Relaxed crystal structures

Cu2HfO3 (P63cm), relaxed in r2SCAN+U:
{"group": "P6_3cm", "cell": {"a": 5.615, "c": 11.869}, "sites": [["Hf", "4b", "1/3", "2/3", 0], ["Cu", "6c", 0.3759, 0, 0.2539], ["Cu", "2a", 0, 0, 0.1219], ["O", "6c", 0.366, 0, 0.0981], ["O", "6c", 0.3948, 0, 0.4083]]}
